Relaxed point defects in BaGeTeO6 (P312)

Each is one defect in a periodic cell, named by the atoms that it adds and removes. Nearby atoms may have rearranged, and its site needn't be the most stable one. Unless it was free, the lattice is the bulk crystal's, which may come from another functional.

Ge in place of one O atom (Ba8Ge9O47Te8, charge -2), loosely relaxed in r2SCAN:
72
Lattice="-5.1098 -8.8503 0 -10.2195 0 0 0 0 -11.6956" pbc="T T T"
Ba -5.23 -8.797 -11.69
Ba -12.773 -4.53 -11.675
Ba -7.621 -4.437 -11.646
Ba -4.975 -0.041 -11.601
O -6.536 -6.646 -10.662
O -4.898 -4.423 -10.658
O -14.031 -7.027 -10.126
O -2.295 -0.276 -10.043
O -9.17 -7.027 -9.87
O -6.978 -2.609 -9.861
O -12.129 -8.816 -9.837
O -11.609 -6.047 -9.822
O -9.595 -4.317 -9.786
O -1.737 -2.871 -9.769
O -4.352 -1.84 -9.793
O -9.442 -1.558 -9.801
Ge -5.22 -5.875 -9.689
Te -7.597 -7.498 -8.863
Te -12.635 -7.291 -8.794
Ge -2.785 -1.563 -8.775
Ge -7.801 -1.377 -8.786
Ge -10.085 -5.831 -8.689
Te -5.353 -3.055 -8.676
Te -10.343 -2.894 -8.738
O -13.462 -8.702 -7.765
O -3.318 -0.039 -7.771
O -11.052 -7.181 -7.705
O -13.456 -6.017 -7.664
O -8.566 -6.021 -7.674
O -1.168 -1.66 -7.699
O -10.783 -4.395 -7.604
O -3.67 -2.62 -7.56
O -8.836 -2.502 -7.596
O -6.329 -1.683 -7.626
Ge -5.147 -6.214 -7.185
O -5.344 -4.584 -6.532
Ba -7.807 -4.258 -5.853
Ba -5.084 -0.128 -5.886
Ba -2.633 -4.265 -5.835
Ba -10.173 -0.297 -5.814
O -1.988 -0.028 -4.052
O -14.367 -7.198 -4.028
O -9.284 -7.187 -4.017
O -11.813 -6.146 -3.978
O -6.711 -6.09 -4.035
O -9.658 -4.49 -3.966
O -11.727 -2.684 -3.999
O -6.621 -2.726 -3.968
O -9.143 -1.819 -3.99
O -4.069 -1.762 -3.978
O -7.075 -0.054 -3.997
O -4.386 -4.468 -3.874
Te -7.676 -7.376 -2.975
Ge -5.122 -5.932 -2.954
Te -12.802 -7.424 -2.92
Ge -10.251 -5.96 -2.906
Te -10.189 -3 -2.873
Te -5.066 -2.994 -2.863
Ge -7.612 -1.518 -2.877
Ge -2.525 -1.483 -2.909
O -6.083 -7.196 -1.936
O -5.743 -4.477 -1.862
O -3.103 -0.021 -1.86
O -11.222 -7.189 -1.817
O -8.68 -6.17 -1.849
O -3.592 -6.216 -1.824
O -10.807 -4.47 -1.808
O -8.612 -2.762 -1.803
O -3.489 -2.71 -1.784
O -11.176 -1.718 -1.827
O -6.063 -1.722 -1.791
O -8.269 -0.073 -1.84

Ge in place of one O atom (Ba8Ge9O47Te8, charge +3, atomic moments summing to 0.8 μB), loosely relaxed in r2SCAN:
72
Lattice="-5.1098 -8.8503 0 -10.2195 0 0 0 0 -11.6956" pbc="T T T"
Ba -7.681 -4.478 -11.672
Ba -10.231 -0.029 -11.69
O -14.251 -6.991 -10.033
O -4.557 -4.245 -10.025
O -11.708 -6.131 -9.878
O -9.619 -4.47 -9.878
O -1.648 -2.777 -9.901
O -6.771 -2.669 -9.895
O -9.294 -1.726 -9.937
O -7.124 0.001 -9.912
O -9.166 -7.152 -9.813
O -6.541 -6.207 -9.778
O -4.203 -1.602 -9.822
O -1.988 -0.088 -9.844
Ge -4.953 -5.698 -9.033
Te -10.268 -2.983 -8.864
Te -12.767 -7.354 -8.838
Ge -10.187 -5.934 -8.758
Te -5.213 -2.865 -8.796
Ge -2.616 -1.54 -8.797
Ge -7.755 -1.43 -8.843
Te -7.654 -7.459 -8.694
O -13.493 -8.797 -7.801
O -3.639 -6.105 -7.776
O -5.748 -4.46 -7.817
O -11.252 -7.13 -7.684
O -10.719 -4.459 -7.697
O -3.633 -2.754 -7.717
O -8.757 -2.592 -7.723
O -1.096 -1.846 -7.707
O -6.238 -1.69 -7.685
O -8.695 -6.19 -7.594
O -3.121 -0.124 -7.614
Ba -12.579 -4.28 -5.95
Ba -7.935 -4.23 -5.965
Ba -10.199 -0.419 -5.905
Ba -5.136 -0.008 -5.902
Ge -5.211 -6 -5.262
O -9.268 -7.137 -4.071
O -11.902 -6.166 -4.053
O -9.749 -4.495 -4.082
O -6.619 -2.805 -4.057
O -11.694 -2.616 -4.122
O -9.121 -1.87 -4.093
O -4.044 -1.787 -4.131
O -7.157 -0.064 -4.106
O -7.048 -8.795 -4.048
O -4.325 -7.185 -3.982
O -4.514 -4.638 -4.041
O -6.646 -6.028 -3.936
Te -12.785 -7.468 -2.966
Ge -10.289 -5.932 -2.983
Te -5.054 -2.94 -2.98
Ge -7.629 -1.555 -2.971
Ge -2.5 -1.485 -3.006
Te -7.757 -7.41 -2.934
Te -10.197 -2.996 -2.943
Ge -5.148 -5.938 -2.608
O -3.441 -2.794 -1.974
O -11.218 -7.196 -1.915
O -8.729 -6.15 -1.882
O -10.834 -4.466 -1.89
O -8.601 -2.792 -1.885
O -11.176 -1.71 -1.902
O -6.044 -1.684 -1.933
O -8.281 -0.1 -1.922
O -3.183 -0.082 -1.917
O -13.782 -6.284 -1.785
O -5.601 -4.379 -1.786
O -6.232 -7.126 -1.747
Ba -10.225 -8.818 0.001
Ba -12.724 -4.47 -0.037

Ge in place of one O atom (Ba8Ge9O47Te8, charge +1, atomic moments summing to 0.9 μB), loosely relaxed in r2SCAN:
72
Lattice="-5.1098 -8.8503 0 -10.2195 0 0 0 0 -11.6956" pbc="T T T"
Ba -10.145 -8.696 -11.673
Ba -7.575 -4.572 -11.686
O -14.138 -7.095 -10.089
O -4.565 -4.284 -10.086
O -6.469 -6.303 -9.873
O -11.652 -6.221 -9.899
O -9.629 -4.59 -9.935
O -1.833 -2.781 -9.838
O -6.848 -2.709 -9.834
O -4.288 -1.632 -9.832
O -9.331 -1.117 -9.722
O -1.854 -0.122 -9.731
O -6.912 -0.049 -9.727
O -9.088 -7.155 -9.646
Ge -4.936 -5.787 -9.128
Te -10.322 -3.051 -8.886
Te -12.687 -7.381 -8.799
Te -5.223 -2.953 -8.813
Ge -2.736 -1.52 -8.763
Ge -10.203 -5.911 -8.714
Ge -7.684 -1.446 -8.691
Ge -0.227 -0.031 -8.657
Te -7.676 -7.31 -8.368
O -3.622 -6.129 -7.85
O -5.722 -4.563 -7.876
O -10.946 -4.426 -7.752
O -3.639 -2.823 -7.73
O -8.724 -2.619 -7.69
O -1.068 -1.611 -7.715
O -3.373 -0.145 -7.669
O -13.258 -8.798 -7.586
O -11.247 -7.06 -7.607
O -6.182 -1.839 -7.59
O -8.841 -5.999 -7.458
Ba -2.58 -4.463 -5.846
Ba -7.607 -4.225 -5.845
Ba -5.224 -0.027 -5.805
Ba -10.093 -0.089 -5.594
O -6.706 -6.097 -4.061
O -12.289 -8.832 -4.016
O -7.03 -8.848 -4.005
O -9.269 -7.202 -4.002
O -4.146 -7.048 -4.044
O -11.781 -6.127 -4.017
O -9.591 -4.487 -4.014
O -4.553 -4.366 -4.044
O -11.723 -2.707 -4.036
O -6.622 -2.605 -3.997
O -9.145 -1.788 -3.998
O -4.05 -1.657 -3.998
Te -7.67 -7.362 -2.959
Ge -5.139 -5.813 -2.975
Te -12.81 -7.34 -2.924
Ge -10.224 -5.935 -2.944
Te -10.162 -3.01 -2.921
Te -5.065 -2.879 -2.905
Ge -7.63 -1.459 -2.864
Ge -2.491 -1.485 -2.931
O -6.114 -7.013 -1.876
O -3.595 -6.099 -1.86
O -5.689 -4.367 -1.864
O -11.161 -1.756 -1.85
O -13.394 -8.84 -1.842
O -11.241 -7.124 -1.836
O -8.693 -6.177 -1.834
O -10.767 -4.47 -1.848
O -8.592 -2.736 -1.813
O -3.472 -2.713 -1.843
O -6.049 -1.617 -1.815
O -3.013 -0.01 -1.812
Ba -5.245 -8.747 -0.222
Ba -12.678 -4.497 -0.061

Ge in place of one O atom (Ba8Ge9O47Te8, charge +5, atomic moments summing to 0.8 μB), loosely relaxed in r2SCAN:
72
Lattice="-5.1098 -8.8503 0 -10.2195 0 0 0 0 -11.6956" pbc="T T T"
O -9.448 -7.149 -9.958
O -9.709 -4.505 -9.966
O -1.598 -2.714 -9.973
O -9.185 -1.746 -10.001
O -2.112 -0.015 -9.977
O -12.222 -8.836 -9.839
O -4.519 -4.379 -9.775
O -6.667 -2.732 -9.837
O -4.161 -1.643 -9.781
O -4.195 -7.107 -9.671
O -11.977 -6.054 -9.716
O -6.636 -6.261 -9.407
Te -7.955 -7.494 -8.902
Te -10.209 -2.961 -8.942
Ge -10.35 -5.869 -8.795
Ge -7.684 -1.493 -8.824
Ge -2.543 -1.548 -8.836
Te -12.809 -7.446 -8.68
Ge -5.013 -5.751 -8.717
Te -5.135 -2.88 -8.688
O -8.689 -2.692 -7.795
O -11.21 -1.755 -7.816
O -8.764 -6.255 -7.722
O -10.708 -4.396 -7.733
O -3.529 -2.696 -7.656
O -8.305 -0.076 -7.675
O -11.276 -7.089 -7.613
O -6.171 -1.686 -7.647
O -2.926 -0.014 -7.627
O -5.7 -4.449 -7.548
O -3.866 -6.293 -7.324
Ba -8.005 -4.304 -5.927
Ba -12.43 -4.232 -5.88
Ba -10.23 -0.408 -5.864
Ba -5.072 -0.007 -5.878
Ge -5.034 -5.912 -5.394
O -4.239 -7.133 -4.172
O -4.446 -4.601 -4.208
O -7.08 -8.811 -4.083
O -9.23 -7.058 -4.135
O -11.833 -6.163 -4.088
O -6.55 -6.054 -4.144
O -9.798 -4.433 -4.07
O -6.644 -2.807 -4.119
O -1.498 -2.582 -4.067
O -9.16 -1.846 -4.071
O -4.057 -1.759 -4.142
O -7.115 -0.08 -4.141
Te -5.08 -2.93 -3.051
Te -12.703 -7.466 -3.021
Te -7.74 -7.398 -3.001
Ge -10.251 -5.893 -2.982
Ge -7.649 -1.554 -3.012
Ge -2.535 -1.461 -2.979
Te -10.226 -2.961 -2.89
Ge -5.103 -5.966 -2.766
O -8.64 -6.079 -1.959
O -3.505 -2.771 -1.98
O -6.09 -1.739 -1.964
O -8.259 -0.064 -1.97
O -11.154 -7.2 -1.944
O -6.17 -7.146 -1.89
O -13.752 -6.27 -1.908
O -10.817 -4.462 -1.851
O -5.604 -4.427 -1.944
O -8.622 -2.742 -1.862
O -3.207 -0.024 -1.943
O -1.005 -1.694 -1.845
Ba -12.775 -4.443 -0.059
Ba -5.187 -0.135 -0.082
Ba -7.67 -4.411 -0.033
Ba -10.173 -0.016 -0.038

Ge in place of one O atom (Ba8Ge9O47Te8, charge -1, atomic moments summing to 0.8 μB), loosely relaxed in r2SCAN:
72
Lattice="-5.1098 -8.8503 0 -10.2195 0 0 0 0 -11.6956" pbc="T T T"
Ba -7.657 -4.429 -11.654
Ba -4.97 -0.027 -11.626
O -6.526 -6.647 -10.661
O -4.87 -4.397 -10.522
O -13.977 -7.049 -10.198
O -2.278 -0.268 -10.005
O -9.163 -7.021 -9.864
O -12.104 -8.836 -9.842
O -11.592 -6.04 -9.833
Ge -5.157 -5.957 -9.777
O -9.592 -4.306 -9.771
O -6.976 -2.614 -9.841
O -4.346 -1.81 -9.775
O -9.441 -1.558 -9.794
O -1.74 -2.869 -9.745
Te -7.623 -7.506 -8.829
Te -12.591 -7.306 -8.822
Ge -7.814 -1.371 -8.781
Ge -10.076 -5.816 -8.686
Te -5.356 -2.991 -8.657
Te -10.342 -2.885 -8.719
Ge -2.772 -1.561 -8.747
O -13.485 -8.671 -7.795
O -11.041 -7.176 -7.708
O -13.436 -6.013 -7.706
O -8.565 -6.025 -7.662
O -1.164 -1.656 -7.673
O -3.315 -0.037 -7.737
O -10.771 -4.393 -7.588
O -8.832 -2.487 -7.583
O -6.334 -1.637 -7.616
O -3.674 -2.616 -7.535
Ge -5.081 -6.228 -7.343
O -5.395 -4.655 -6.657
Ba -7.848 -4.26 -5.827
Ba -2.604 -4.282 -5.812
Ba -10.164 -0.295 -5.779
Ba -5.092 -0.104 -5.847
O -9.284 -7.188 -4.008
O -4.157 -7.186 -4.032
O -11.816 -6.152 -3.977
O -6.715 -6.096 -4.034
O -9.674 -4.501 -3.964
O -11.733 -2.691 -4.002
O -6.635 -2.726 -3.968
O -9.153 -1.831 -3.995
O -4.078 -1.762 -3.982
O -7.099 -0.052 -4
O -1.987 -0.03 -4.049
O -4.438 -4.464 -3.909
Te -7.676 -7.381 -2.968
Ge -5.13 -5.927 -2.95
Te -12.813 -7.421 -2.917
Ge -10.255 -5.97 -2.898
Te -10.197 -3.008 -2.876
Te -5.078 -2.989 -2.865
Ge -7.624 -1.514 -2.877
Ge -2.534 -1.489 -2.916
O -6.085 -7.189 -1.925
O -3.095 -0.029 -1.855
O -11.232 -7.193 -1.814
O -8.684 -6.18 -1.838
O -3.593 -6.195 -1.83
O -10.8 -4.478 -1.799
O -5.727 -4.472 -1.839
O -8.623 -2.758 -1.803
O -3.497 -2.718 -1.792
O -11.193 -1.741 -1.826
O -6.074 -1.717 -1.793
O -8.288 -0.07 -1.843
Ba -12.743 -4.501 0.001
Ba -0.142 -0.005 -0.023

Ge in place of one Ba atom (Ba7Ge9O48Te8, charge +2), loosely relaxed in r2SCAN:
72
Lattice="-5.1098 -8.8503 0 -10.2195 0 0 0 0 -11.6956" pbc="T T T"
Ba -5.005 -0.107 -11.666
Ba -7.761 -4.334 -11.639
Ba -2.444 -4.17 -11.616
O -14.379 -7.238 -10.543
O -11.804 -6.188 -10.021
O -7.069 -0.113 -9.994
O -9.294 -7.189 -9.864
O -6.763 -6.113 -9.863
O -9.721 -4.482 -9.862
O -4.609 -4.42 -9.87
O -6.672 -2.737 -9.857
O -9.237 -1.816 -9.894
O -4.073 -1.722 -9.833
O -1.969 -0.038 -9.82
O -1.613 -2.753 -9.715
Te -12.782 -7.469 -9.023
Te -7.717 -7.437 -8.784
Ge -10.269 -5.938 -8.808
Ge -5.316 -5.778 -8.785
Te -5.111 -2.897 -8.753
Ge -7.718 -1.538 -8.84
Te -10.212 -2.975 -8.732
Ge -2.526 -1.468 -8.702
O -3.679 -6.242 -8.1
O -8.372 -0.006 -7.902
O -11.337 -7.161 -7.795
O -6.15 -7.075 -7.689
O -8.744 -6.21 -7.693
O -10.799 -4.492 -7.668
O -8.626 -2.745 -7.655
O -6.151 -1.644 -7.722
O -5.697 -4.38 -7.632
O -3.567 -2.691 -7.627
O -11.202 -1.747 -7.602
O -3.13 -0.029 -7.61
Ba -12.792 -4.487 -5.938
Ba -7.75 -4.536 -5.894
Ba -10.213 -0.007 -5.911
Ba -5.139 0 -5.9
O -6.606 -2.778 -4.114
O -9.236 -1.773 -4.061
O -9.205 -7.18 -3.96
O -9.634 -4.497 -3.991
O -11.824 -2.788 -4.02
O -4.079 -1.671 -3.996
O -11.772 -6.176 -3.935
O -4.433 -4.448 -3.93
O -1.871 -0.019 -3.938
O -4.108 -7.097 -3.804
O -6.624 -6.184 -3.802
O -7.205 -0.07 -3.827
Ge -7.662 -1.697 -3.055
Te -7.672 -7.461 -2.856
Ge -10.164 -5.929 -2.877
Te -10.25 -2.999 -2.931
Te -5.07 -2.918 -2.928
Ge -2.5 -1.521 -2.908
Te -12.722 -7.379 -2.814
Ge -5.09 -5.811 -2.84
O -8.619 -2.766 -1.914
O -6.171 -1.702 -1.903
O -11.144 -7.198 -1.784
O -8.595 -6.197 -1.769
O -10.748 -4.499 -1.803
O -5.702 -4.387 -1.818
O -3.556 -2.671 -1.801
O -11.2 -1.773 -1.833
O -3.087 -0.065 -1.797
O -3.535 -6.114 -1.552
O -13.532 -8.626 -1.492
O -5.854 -7.125 -1.539
Ge -4.369 -7.508 -0.551

Ge in place of one Ba atom (Ba7Ge9O48Te8, charge +3, atomic moments summing to 0.8 μB), loosely relaxed in r2SCAN:
72
Lattice="-5.1098 -8.8503 0 -10.2195 0 0 0 0 -11.6956" pbc="T T T"
Ba -7.737 -4.373 -11.685
Ba -2.431 -4.153 -11.652
O -14.378 -7.25 -10.531
O -11.79 -6.179 -10.032
O -7.071 -0.114 -10.001
O -9.278 -7.187 -9.873
O -6.759 -6.12 -9.859
O -4.618 -4.409 -9.879
O -6.682 -2.725 -9.864
O -9.214 -1.858 -9.923
O -9.704 -4.465 -9.841
O -4.074 -1.703 -9.82
O -1.975 -0.038 -9.823
O -1.6 -2.732 -9.716
Te -12.801 -7.457 -9.054
Te -7.726 -7.412 -8.764
Ge -10.285 -5.959 -8.81
Ge -5.313 -5.774 -8.787
Te -5.11 -2.901 -8.751
Ge -7.677 -1.508 -8.819
Te -10.245 -3.012 -8.689
Ge -2.539 -1.477 -8.678
O -3.68 -6.234 -8.108
O -8.416 -0.007 -7.944
O -11.352 -7.18 -7.814
O -6.152 -7.08 -7.684
O -8.76 -6.198 -7.682
O -10.833 -4.514 -7.657
O -8.626 -2.744 -7.696
O -6.142 -1.644 -7.709
O -5.705 -4.378 -7.637
O -3.563 -2.703 -7.623
O -11.19 -1.728 -7.603
O -3.14 -0.025 -7.625
Ba -15.302 -8.833 -5.851
Ba -10.253 -8.836 -5.855
Ba -12.814 -4.503 -5.881
Ba -7.736 -4.543 -5.847
O -6.603 -2.772 -4.123
O -9.235 -1.783 -4.069
O -9.198 -7.178 -3.967
O -9.637 -4.5 -3.998
O -11.823 -2.79 -4.022
O -4.074 -1.672 -4.002
O -11.768 -6.183 -3.938
O -4.441 -4.447 -3.929
O -1.87 -0.021 -3.938
O -4.105 -7.092 -3.793
O -6.619 -6.187 -3.802
O -7.216 -0.072 -3.833
Ge -7.665 -1.7 -3.061
Te -7.672 -7.462 -2.859
Ge -10.16 -5.931 -2.882
Te -10.249 -3.003 -2.934
Te -5.071 -2.912 -2.933
Ge -2.497 -1.524 -2.911
Te -12.714 -7.384 -2.812
Ge -5.092 -5.808 -2.834
O -8.619 -2.766 -1.915
O -6.175 -1.701 -1.91
O -11.138 -7.198 -1.787
O -8.596 -6.203 -1.771
O -10.738 -4.504 -1.804
O -5.698 -4.38 -1.819
O -3.562 -2.662 -1.802
O -11.201 -1.783 -1.832
O -3.078 -0.067 -1.798
O -13.525 -8.621 -1.479
O -5.852 -7.112 -1.523
O -3.529 -6.111 -1.549
Ge -4.365 -7.498 -0.556
Ba -5.018 -0.113 -0.01

Ge in place of one Ba atom (Ba7Ge9O48Te8, charge +1, atomic moments summing to 0.8 μB), loosely relaxed in r2SCAN:
72
Lattice="-5.1098 -8.8503 0 -10.2195 0 0 0 0 -11.6956" pbc="T T T"
Ba -7.745 -4.346 -11.658
Ba -4.99 -0.076 -11.666
Ba -2.488 -4.254 -11.633
O -14.288 -7.121 -10.311
O -11.734 -6.15 -9.962
O -7.04 -0.078 -9.957
O -9.255 -7.169 -9.866
O -6.718 -6.133 -9.915
O -4.582 -4.419 -9.907
O -6.679 -2.727 -9.858
O -9.228 -1.769 -9.878
O -1.98 -0.062 -9.865
O -9.649 -4.464 -9.835
O -4.088 -1.737 -9.838
O -11.826 -2.786 -9.748
Te -12.751 -7.424 -8.97
Ge -5.206 -5.854 -8.872
Te -7.664 -7.436 -8.817
Ge -10.211 -5.927 -8.779
Te -5.117 -2.936 -8.76
Ge -7.694 -1.5 -8.826
Te -10.207 -2.962 -8.748
Ge -2.531 -1.491 -8.74
O -3.597 -6.171 -7.993
O -13.426 -8.831 -7.846
O -11.266 -7.154 -7.76
O -6.052 -7.152 -7.779
O -8.656 -6.202 -7.694
O -5.698 -4.446 -7.697
O -8.632 -2.699 -7.654
O -6.135 -1.682 -7.704
O -10.75 -4.475 -7.649
O -3.564 -2.709 -7.642
O -11.209 -1.739 -7.629
O -3.106 -0.031 -7.648
Ba -12.785 -4.486 -5.916
Ba -7.727 -4.477 -5.875
Ba -10.211 -0.001 -5.892
Ba -5.109 -0.001 -5.884
O -9.248 -7.138 -3.975
O -9.661 -4.455 -3.991
O -6.672 -2.754 -4.025
O -1.607 -2.75 -4.029
O -9.24 -1.709 -4.004
O -4.122 -1.707 -4.003
O -1.953 -0.009 -3.996
O -4.112 -7.105 -3.851
O -6.661 -6.155 -3.896
O -11.817 -6.127 -3.905
O -4.468 -4.461 -3.925
O -7.139 -0.047 -3.855
Te -7.687 -7.427 -2.883
Ge -10.196 -5.898 -2.874
Ge -5.135 -5.861 -2.86
Te -10.26 -2.96 -2.915
Te -5.108 -2.941 -2.905
Ge -7.691 -1.595 -2.933
Ge -2.544 -1.5 -2.926
Te -12.746 -7.386 -2.816
O -8.652 -2.76 -1.867
O -3.159 -0.048 -1.852
O -11.179 -7.156 -1.765
O -8.634 -6.167 -1.79
O -10.791 -4.46 -1.806
O -5.701 -4.427 -1.798
O -3.56 -2.69 -1.813
O -6.162 -1.716 -1.832
O -1.01 -1.717 -1.849
O -6.006 -7.169 -1.719
O -13.469 -8.781 -1.633
O -3.65 -6.288 -1.519
Ge -4.51 -7.807 -0.471

Ge in place of one Te atom (Ba8Ge9O48Te7, charge -4), loosely relaxed in r2SCAN:
72
Lattice="-5.1098 -8.8503 0 -10.2195 0 0 0 0 -11.6956" pbc="T T T"
Ba -10.386 -8.789 -11.678
Ba -15.193 -8.735 -11.676
Ba -12.743 -4.601 -11.679
Ba -7.673 -4.428 -11.675
O -9.217 -7.139 -9.883
O -4.111 -7.115 -9.862
O -11.778 -6.16 -9.863
O -9.649 -4.451 -9.851
O -4.536 -4.412 -9.877
O -6.695 -2.7 -9.855
O -9.243 -1.726 -9.879
O -7.121 -0.002 -9.87
O -6.657 -6.126 -9.85
O -1.595 -2.733 -9.848
O -4.126 -1.68 -9.848
O -1.949 -0.014 -9.849
Ge -12.777 -7.378 -8.772
Te -7.665 -7.364 -8.776
Ge -10.308 -5.955 -8.775
Ge -5.021 -5.95 -8.769
Te -10.214 -2.959 -8.773
Te -5.122 -2.954 -8.774
Ge -2.556 -1.474 -8.773
Ge -7.669 -1.376 -8.774
O -11.219 -7.126 -7.685
O -6.116 -7.137 -7.666
O -13.776 -6.162 -7.674
O -8.677 -6.128 -7.701
O -10.79 -4.417 -7.666
O -5.687 -4.45 -7.699
O -8.633 -2.706 -7.702
O -3.523 -2.728 -7.697
O -6.097 -1.726 -7.668
O -0.988 -1.687 -7.695
O -8.22 -0.003 -7.68
O -3.16 -0.012 -7.698
Ba -15.17 -8.788 -5.871
Ba -10.353 -8.742 -5.871
Ba -12.804 -4.588 -5.869
Ba -7.669 -4.431 -5.874
O -4.283 -6.994 -4.121
O -11.566 -6.064 -4.144
O -7.154 -0.213 -4.149
O -9.213 -7.158 -4.016
O -6.734 -6.081 -3.989
O -9.559 -4.398 -3.988
O -4.519 -4.404 -4.004
O -6.696 -2.799 -3.995
O -1.602 -2.734 -4.004
O -9.263 -1.716 -4.017
O -4.127 -1.677 -4.008
O -1.945 -0.019 -4.005
Te -12.773 -7.372 -2.928
Te -7.67 -7.382 -2.927
Ge -10.193 -5.879 -2.926
Ge -5.143 -5.889 -2.915
Te -5.106 -2.95 -2.926
Te -10.225 -2.943 -2.925
Ge -7.665 -1.507 -2.936
Ge -2.559 -1.476 -2.925
O -8.595 -6.076 -1.864
O -5.771 -4.402 -1.856
O -8.632 -2.784 -1.861
O -6.128 -7.163 -1.834
O -10.804 -4.39 -1.836
O -3.513 -2.738 -1.845
O -6.07 -1.714 -1.847
O -0.989 -1.667 -1.847
O -3.178 -0.019 -1.849
O -11.045 -6.972 -1.706
O -3.766 -6.097 -1.7
O -8.189 -0.207 -1.728

Ge in place of one Te atom (Ba8Ge9O48Te7, charge -1, atomic moments summing to 0.9 μB), loosely relaxed in r2SCAN:
72
Lattice="-5.1098 -8.8503 0 -10.2195 0 0 0 0 -11.6956" pbc="T T T"
Ba -7.668 -4.468 -11.66
Ba -10.214 -8.823 -11.645
Ba -5.107 -8.749 -11.613
Ba -12.789 -4.5 -11.638
O -14.282 -7.111 -9.871
O -9.206 -7.101 -9.892
O -6.629 -6.174 -9.892
O -11.728 -6.102 -9.884
O -4.555 -4.425 -9.888
O -6.716 -2.725 -9.851
O -1.603 -2.703 -9.862
O -2.021 -0.03 -9.879
O -9.624 -4.404 -9.843
O -9.233 -1.69 -9.847
O -4.16 -1.705 -9.84
O -7.012 -0.002 -9.659
Te -7.658 -7.366 -8.785
Ge -12.745 -7.241 -8.774
Ge -5.039 -5.968 -8.802
Ge -10.254 -5.912 -8.772
Te -5.129 -2.996 -8.765
Te -10.246 -2.94 -8.775
Ge -2.594 -1.474 -8.773
Ge -7.678 -1.516 -8.746
O -13.25 -8.839 -7.767
O -6.082 -7.181 -7.704
O -11.175 -7.094 -7.699
O -8.633 -6.107 -7.71
O -3.54 -6.105 -7.694
O -5.699 -4.498 -7.712
O -10.793 -4.408 -7.676
O -3.546 -2.722 -7.686
O -1.028 -1.689 -7.691
O -3.158 -0.002 -7.698
O -8.694 -2.678 -7.647
O -6.131 -1.812 -7.634
Ba -10.296 -8.813 -5.939
Ba -12.78 -4.467 -5.9
Ba -7.659 -4.416 -5.891
Ba -10.149 0 -5.924
O -9.255 -7.145 -4.019
O -4.151 -7.137 -4.014
O -11.796 -6.139 -4.005
O -6.684 -6.115 -4.015
O -9.649 -4.445 -4.012
O -4.532 -4.432 -4.011
O -6.685 -2.707 -4.008
O -1.579 -2.714 -4.01
O -9.226 -1.713 -4.01
O -4.115 -1.687 -4.01
O -7.113 -0.017 -4.016
O -1.951 -0.007 -4.014
Te -12.794 -7.386 -2.923
Te -7.674 -7.375 -2.939
Ge -10.234 -5.907 -2.929
Ge -5.125 -5.889 -2.93
Te -10.226 -2.956 -2.92
Te -5.102 -2.939 -2.924
Ge -7.671 -1.487 -2.919
Ge -2.548 -1.477 -2.928
O -11.211 -7.148 -1.841
O -6.105 -7.122 -1.845
O -8.68 -6.144 -1.842
O -3.573 -6.145 -1.838
O -10.81 -4.445 -1.838
O -5.694 -4.427 -1.839
O -8.637 -2.734 -1.843
O -3.525 -2.713 -1.84
O -6.105 -1.693 -1.837
O -0.987 -1.695 -1.839
O -8.254 -0.023 -1.829
O -3.143 -0.012 -1.849
